Relaxed structures: NiGe on AlSb(110)

The contact is strained to fit the semiconductor's face, in one or more orientations, and the learned potential PET-MAD chose the terminations. DFT then relaxed each cell, with the semiconductor's middle held.

A periodic cell with two interfaces (Al28Ge30Ni37Sb26), relaxed in r2SCAN:
121
Lattice="0 6.1803 0 -8.7402 0 0 1.2651 1.0032 44.663" pbc="T T T"
Sb -6.555 1.545 1.093
Sb -2.185 1.545 1.093
Al -4.37 6.18 1.093
Al 0 6.18 1.093
Al -6.555 3.09 3.278
Al -2.185 3.09 3.278
Sb -4.37 4.635 3.278
Sb 0 4.635 3.278
Sb -6.555 1.545 5.463
Sb -2.185 1.545 5.463
Al -4.37 6.18 5.463
Al 0 6.18 5.463
Sb -4.381 4.586 7.604
Sb -0.017 4.625 7.625
Al -6.57 3.072 7.665
Al -2.19 3.071 7.664
Al -4.365 6.039 9.799
Al -0.018 6.214 9.762
Sb -6.568 1.583 9.897
Sb -2.221 1.648 9.953
Al -4.392 1.565 11.888
Sb 0.063 4.735 11.961
Ni -2.533 2.941 12.166
Sb -4.288 4.909 12.356
Al -7.024 2.43 12.614
Al -1.442 1 12.922
Ni -8.013 0.537 13.626
Ni -1.94 4.915 13.592
Ni -4.918 2.798 13.71
Ni -6.628 4.637 13.669
Ni -0.34 2.911 13.838
Ni -3.57 0.686 13.999
Ge -5.893 0.72 14.641
Ge -2.716 2.87 14.706
Ge 0.004 4.994 14.981
Ge 0.183 1.549 15.744
Ge -5.662 3.7 15.733
Ge -2.635 5.624 15.781
Ni -4.914 5.862 16.54
Ni -2.099 1.647 16.61
Ni -7.882 3.681 16.643
Ni -6.426 1.693 16.989
Ni -3.541 3.743 16.973
Ni -0.582 5.802 17.163
Ge -6.974 5.625 17.748
Ge -4.144 1.536 17.796
Ge -1.248 3.542 17.793
Ge -7.314 2.902 18.836
Ge -4.385 4.996 18.785
Ge -1.534 0.912 18.852
Ni -7.948 0.664 19.494
Ni -5.021 2.772 19.543
Ni -2.08 4.841 19.533
Ni -3.575 0.696 20.085
Ni -0.632 2.746 20.1
Ni -6.453 4.814 20.05
Ge -5.899 0.895 20.736
Ge -2.969 2.974 20.747
Ge -0.031 4.992 20.738
Ge 0.283 1.459 21.817
Ge -5.555 3.558 21.806
Ge -2.682 5.584 21.803
Ni -2.055 1.662 22.433
Ni -7.866 3.743 22.492
Ni -5.008 5.806 22.48
Ni -0.626 5.741 22.98
Ni -6.401 1.706 23.053
Ni -3.524 3.737 23.066
Ge -4.083 1.48 23.704
Ge -1.192 3.5 23.684
Ge -7.08 5.67 23.762
Ge -1.415 0.824 24.746
Ge -7.342 2.932 24.792
Ge -4.436 5.043 24.77
Ni -5.013 2.759 25.444
Ni -2.101 4.778 25.401
Ni -7.872 0.728 25.648
Ni -3.496 0.759 25.924
Ni -0.661 2.726 25.927
Ni -6.514 4.838 25.959
Ge -5.738 0.772 26.832
Ge -2.935 2.941 26.756
Ge -0.033 4.918 26.816
Ge -2.735 5.597 27.612
Ge -5.566 3.582 27.657
Ge 0.165 1.716 27.942
Ni -2.11 1.602 28.485
Ni -7.735 3.906 28.781
Ni -6.443 1.751 28.872
Ni -5.139 5.679 28.884
Ni -3.47 3.811 28.981
Ni -0.775 5.7 28.96
Al -4.208 1.636 29.483
Al -1.136 3.375 29.804
Al -5.724 3.682 30.29
Sb -7.354 6.012 30.252
Sb -2.8 5.718 30.554
Sb -0.909 2.614 32.484
Al -7.5 1.016 32.683
Sb -5.34 2.597 32.729
Al -3.092 1.107 32.774
Al -0.928 4.079 34.745
Sb -7.505 5.636 34.842
Al -5.303 4.133 34.894
Sb -3.104 5.644 34.864
Al -7.496 1.01 37.016
Al -3.093 1.017 37.032
Sb -5.295 2.539 37.036
Sb -0.924 2.574 36.985
Al -5.29 4.093 39.2
Al -0.92 4.093 39.2
Sb -7.475 5.638 39.2
Sb -3.105 5.638 39.2
Al -7.475 1.003 41.385
Al -3.105 1.003 41.385
Sb -5.29 2.548 41.385
Sb -0.92 2.548 41.385
Al -5.29 4.093 43.57
Al -0.92 4.093 43.57
Sb -7.475 5.638 43.57
Sb -3.105 5.638 43.57

A periodic cell with two interfaces (Al42Ge49Ni56Sb39), relaxed in r2SCAN:
186
Lattice="0 6.1803 0 -13.1104 0 0 1.0963 -0.8284 45.4058" pbc="T T T"
Al -8.74 0 1.093
Al -4.37 0 1.093
Al 0 0 1.093
Sb -10.925 1.545 1.093
Sb -6.555 1.545 1.093
Sb -2.185 1.545 1.093
Al -10.925 3.09 3.278
Al -6.555 3.09 3.278
Al -2.185 3.09 3.278
Sb -8.74 4.635 3.278
Sb -4.37 4.635 3.278
Sb 0 4.635 3.278
Al -8.74 0 5.463
Al -4.37 0 5.463
Al 0 0 5.463
Sb -10.925 1.545 5.463
Sb -6.555 1.545 5.463
Sb -2.185 1.545 5.463
Sb -8.715 4.56 7.533
Al -10.917 3.109 7.613
Al -6.517 3.082 7.646
Sb -4.348 4.615 7.646
Sb -0.018 4.571 7.592
Al -2.202 3.025 7.725
Al -8.736 0.03 9.548
Al 0.117 0.003 9.666
Sb -6.589 1.55 9.824
Sb -10.857 1.595 9.784
Al -4.51 -0.173 9.911
Sb -2.186 1.427 9.966
Sb -2.412 4.703 11.884
Sb -12.24 4.91 11.922
Sb -8.702 4.946 11.916
Ge -5.478 4.86 11.95
Al -10.587 1.934 12.491
Al -6.981 2.01 12.488
Al -3.827 1.785 12.572
Al -0.922 1.792 12.556
Ni -10.486 5.801 13.496
Ni -12.359 3.139 13.618
Ni -8.816 3.169 13.579
Ni -0.864 5.701 13.628
Ni -6.963 5.779 13.554
Ni -5.324 3.305 13.659
Ni -3.934 5.711 13.661
Ni -2.369 3.236 13.848
Ge -8.763 0.935 14.408
Ge -12.201 0.909 14.49
Ge -5.498 1.034 14.616
Ge -2.345 0.967 14.74
Ge -10.519 4.002 15.081
Ge -7.157 4.037 15.145
Ge -0.681 4.055 15.314
Ge -3.921 4.094 15.403
Ni -10.481 0.144 16.09
Ni -8.836 2.615 16.134
Ni -7.217 0.166 16.157
Ni -0.606 0.153 16.239
Ni -12.12 2.605 16.195
Ni -3.968 0.172 16.307
Ni -5.592 2.653 16.29
Ni -2.278 2.655 16.375
Ge -8.871 4.928 17.187
Ge -12.054 4.932 17.265
Ge -5.638 4.97 17.336
Ge -2.262 5.006 17.395
Ge -10.461 1.823 17.761
Ge -7.274 1.852 17.814
Ge -3.959 1.881 17.912
Ge -0.576 1.857 17.884
Ni -5.651 3.244 18.927
Ni -2.256 3.223 18.936
Ni -12.017 3.255 18.919
Ni -8.9 3.277 18.88
Ni -10.439 5.702 18.894
Ni -7.315 5.728 18.881
Ni -0.549 5.731 18.922
Ni -3.964 5.751 18.924
Ge -5.627 0.935 19.936
Ge -12.061 0.945 19.98
Ge -2.262 0.911 19.952
Ge -8.872 0.978 19.954
Ge -7.25 4.043 20.507
Ge -3.947 4.001 20.478
Ge -0.613 4.009 20.512
Ge -10.458 4.035 20.566
Ni -3.946 0.141 21.526
Ni -0.646 0.139 21.565
Ni -10.447 0.151 21.591
Ni -7.224 0.159 21.553
Ni -12.106 2.641 21.597
Ni -8.814 2.639 21.604
Ni -5.603 2.643 21.557
Ni -2.297 2.638 21.552
Ge -5.564 4.939 22.58
Ge -2.322 4.939 22.601
Ge -12.125 4.962 22.647
Ge -8.806 4.951 22.661
Ge -7.155 1.836 23.2
Ge -3.951 1.825 23.151
Ge -10.458 1.869 23.201
Ge -0.699 1.856 23.174
Ni -10.453 -0.442 24.212
Ni -12.15 3.221 24.213
Ni -8.765 3.234 24.245
Ni -2.383 3.244 24.233
Ni -5.521 3.268 24.227
Ni -7.11 5.72 24.241
Ni -3.98 5.697 24.242
Ni -0.722 5.718 24.214
Ge -12.146 0.914 25.241
Ge -8.777 0.935 25.283
Ge -2.351 0.934 25.314
Ge -5.542 0.986 25.36
Ge -10.459 3.978 25.784
Ge -0.714 3.983 25.812
Ge -7.126 4.047 25.884
Ge -3.974 4.037 25.93
Ni -0.656 0.122 26.837
Ni -10.469 0.151 26.78
Ni -12.14 2.623 26.855
Ni -8.768 2.654 26.912
Ni -7.175 0.222 26.964
Ni -3.953 0.186 26.988
Ni -2.342 2.621 26.971
Ni -5.585 2.648 27.062
Ge -12.08 4.903 27.807
Ge -8.853 4.942 27.848
Ge -2.267 4.938 27.948
Ge -5.601 4.999 28.094
Ge -10.482 1.813 28.429
Ge -0.599 1.776 28.506
Ge -3.922 1.839 28.703
Ge -7.301 1.892 28.693
Ni -10.473 -0.444 29.369
Ni -12.044 3.226 29.464
Ni -2.159 3.206 29.545
Ni -0.515 5.621 29.454
Ni -3.844 -0.412 29.574
Ni -7.421 -0.347 29.562
Ni -9.096 3.327 29.56
Ni -5.614 3.244 29.699
Al -12.073 0.941 30.51
Al -2.081 0.905 30.628
Al -5.611 0.916 30.683
Al -9.083 1.067 30.685
Al -10.643 4.232 31.183
Sb -3.802 3.939 31.301
Sb -0.468 3.881 31.344
Sb -7.447 4.022 31.292
Sb -0.994 0.744 33.246
Al -11.818 5.303 33.312
Sb -5.408 0.768 33.408
Sb -9.722 0.869 33.373
Al -3.246 5.382 33.533
Al -7.589 5.426 33.606
Al -1.047 2.26 35.493
Al -9.793 2.337 35.594
Al -5.434 2.303 35.586
Sb -11.995 3.841 35.556
Sb -3.224 3.785 35.636
Sb -7.608 3.823 35.692
Sb -9.831 0.731 37.746
Sb -1.061 0.741 37.726
Sb -5.427 0.727 37.756
Al -12.01 5.353 37.757
Al -7.629 5.403 37.813
Al -3.237 5.368 37.78
Al -9.829 2.262 39.943
Al -5.459 2.262 39.943
Al -1.089 2.262 39.943
Sb -12.014 3.807 39.943
Sb -7.644 3.807 39.943
Sb -3.274 3.807 39.943
Sb -9.829 0.717 42.128
Sb -5.459 0.717 42.128
Sb -1.089 0.717 42.128
Al -12.014 5.352 42.128
Al -7.644 5.352 42.128
Al -3.274 5.352 42.128
Al -9.829 2.262 44.313
Al -5.459 2.262 44.313
Al -1.089 2.262 44.313
Sb -12.014 3.807 44.313
Sb -7.644 3.807 44.313
Sb -3.274 3.807 44.313

A periodic cell with two interfaces (Al41Ge47Ni48Sb39), relaxed in r2SCAN:
175
Lattice="4.3701 6.1803 0 -8.7402 6.1803 0 5.6082 -1.1892 43.9212" pbc="T T T"
Al -4.37 6.18 1.093
Al 0 6.18 1.093
Al 4.37 6.18 1.093
Sb -6.555 7.725 1.093
Sb -2.185 7.725 1.093
Sb 2.185 7.725 1.093
Al -2.185 3.09 3.278
Al 2.185 3.09 3.278
Sb -4.37 4.635 3.278
Sb 0 4.635 3.278
Al -2.185 9.27 3.278
Sb -4.37 10.816 3.278
Al -4.37 6.18 5.463
Al 0 6.18 5.463
Al 4.37 6.18 5.463
Sb -6.555 7.725 5.463
Sb -2.185 7.725 5.463
Sb 2.185 7.725 5.463
Al -2.199 3.093 7.635
Al 2.181 3.099 7.635
Sb 4.367 4.639 7.629
Sb -4.39 4.637 7.667
Sb -0.008 4.632 7.653
Al -2.201 9.261 7.652
Sb 2.178 1.582 9.827
Al 4.379 6.214 9.786
Sb -2.206 7.662 9.805
Sb 2.166 7.72 9.796
Al -4.421 6.168 9.875
Al -0.012 6.158 9.858
Al 2.147 3.272 11.895
Sb 4.44 4.608 11.904
Al -2.269 3.111 11.956
Al -2.22 9.149 11.999
Sb -4.468 4.614 12.076
Sb -0.102 4.697 12.099
Sb 2.088 7.335 13.763
Al 4.536 6.165 14.059
Sb 1.945 2.089 14.262
Sb -2.552 7.917 14.46
Al -4.194 5.513 14.585
Al 0.185 5.444 14.767
Ni -4.85 7.575 15.829
Ni -2.054 5.719 15.869
Ni 0.833 3.482 16.038
Ni -1.265 9.639 16.033
Ge -3.255 3.709 16.072
Ge -6.26 5.737 16.111
Ge -0.524 1.581 16.16
Ni 1.472 7.612 16.165
Ni 4.588 5.532 16.317
Al 2.236 5.344 16.744
Ge -3.621 9.491 16.665
Ge -0.758 7.468 16.8
Ge 2.508 2.697 17.479
Ge -0.457 4.756 17.475
Ge -3.396 6.781 17.578
Ge -0.718 10.517 18.238
Ni -2.716 4.599 18.343
Ni -5.681 6.67 18.342
Ge 2.156 8.467 18.313
Ni 0.152 2.521 18.392
Ge 5.091 6.406 18.424
Ni 0.815 6.596 18.426
Ni -2.091 8.663 18.41
Ni 3.817 4.462 18.455
Ni -0.433 4.816 19.842
Ni 2.52 2.71 19.858
Ni 6.204 4.826 19.878
Ge 1.939 5.023 19.878
Ni -3.324 6.84 19.91
Ni 3.246 6.926 19.879
Ni 0.327 8.98 19.856
Ge 4.879 2.954 19.992
Ge -0.987 7.115 19.979
Ge 3.128 0.515 20.699
Ge 0.221 2.617 20.708
Ge -2.71 4.645 20.696
Ge 4.839 6.027 21.439
Ge 1.899 8.109 21.442
Ge -0.988 10.157 21.459
Ge 3.1 3.583 22.149
Ge 0.178 5.638 22.135
Ni 2.529 5.877 22.209
Ge -2.735 7.698 22.17
Ni 1.776 1.726 22.301
Ni -1.137 3.776 22.295
Ni 5.454 3.82 22.263
Ni -4.049 5.833 22.321
Ni -0.379 7.937 22.26
Ni 4.174 2.018 23.737
Ni 1.246 4.079 23.711
Ni -1.646 6.139 23.721
Ni 4.873 6.093 23.78
Ni 1.945 8.146 23.775
Ni -0.956 10.223 23.791
Ge 2.852 0.16 23.876
Ge -0.067 2.207 23.865
Ge -2.965 4.276 23.86
Ge 5.496 3.88 24.593
Ge 2.558 5.946 24.56
Ge -0.334 7.996 24.584
Ge 2.804 3.19 25.3
Ge -0.076 5.274 25.317
Ge -2.992 7.324 25.32
Ge 2.531 8.995 26.049
Ni 0.507 3.048 26.138
Ni -2.351 5.126 26.14
Ni 4.119 5.081 26.131
Ge 5.469 6.933 26.102
Ge -0.334 11.062 26.059
Ni 3.459 0.996 26.185
Ni 1.212 7.133 26.192
Ni -1.643 9.18 26.163
Ni 2.854 3.214 27.636
Ge 5.219 3.492 27.586
Ni 6.632 5.369 27.63
Ni 3.619 7.487 27.642
Ni 0.708 9.487 27.605
Ni -0.08 5.325 27.67
Ge 2.334 5.549 27.705
Ni -2.988 7.338 27.664
Ge -0.641 7.641 27.791
Ge 3.522 1.042 28.548
Ge 0.567 3.179 28.454
Ge -2.359 5.133 28.489
Ge 5.249 6.527 29.242
Ge 2.17 8.652 29.366
Ge -0.619 10.621 29.438
Ge 3.524 4.075 29.848
Ni 5.783 4.32 29.755
Ge 0.624 6.182 29.804
Ni 2.939 6.442 29.899
Ge -2.475 8.302 29.859
Ni 2.088 2.281 30.075
Ni -0.075 8.411 30.081
Ni -0.768 4.352 30.239
Ni -3.613 6.282 30.205
Al -0.143 2.111 30.975
Al 1.258 10.236 31.283
Al 1.45 4.259 31.497
Sb -1.403 6.565 31.704
Sb 3.244 0.786 31.794
Al 5.75 5.012 31.963
Sb 3.339 6.198 32.437
Sb 1.169 9.633 33.959
Al 3.453 2.014 34.144
Sb 5.698 3.441 34.134
Sb 1.199 3.461 34.106
Al -0.951 8 34.102
Al 3.36 8.151 34.234
Al -3.163 4.958 36.224
Sb 3.447 0.382 36.264
Al 1.246 4.999 36.281
Al 5.656 5.001 36.289
Sb -0.958 6.486 36.284
Sb 3.441 6.521 36.325
Al 3.423 1.901 38.458
Sb 1.238 3.446 38.458
Sb 5.608 3.446 38.458
Al -0.947 8.081 38.458
Al 3.423 8.081 38.458
Sb 1.238 9.626 38.458
Sb 3.423 0.356 40.644
Al -3.132 4.991 40.644
Al 1.238 4.991 40.644
Al 5.608 4.991 40.644
Sb -0.947 6.536 40.644
Sb 3.423 6.536 40.644
Al 3.423 1.901 42.829
Sb 1.238 3.446 42.829
Sb 5.608 3.446 42.829
Al -0.947 8.081 42.829
Al 3.423 8.081 42.829
Sb 1.238 9.626 42.829
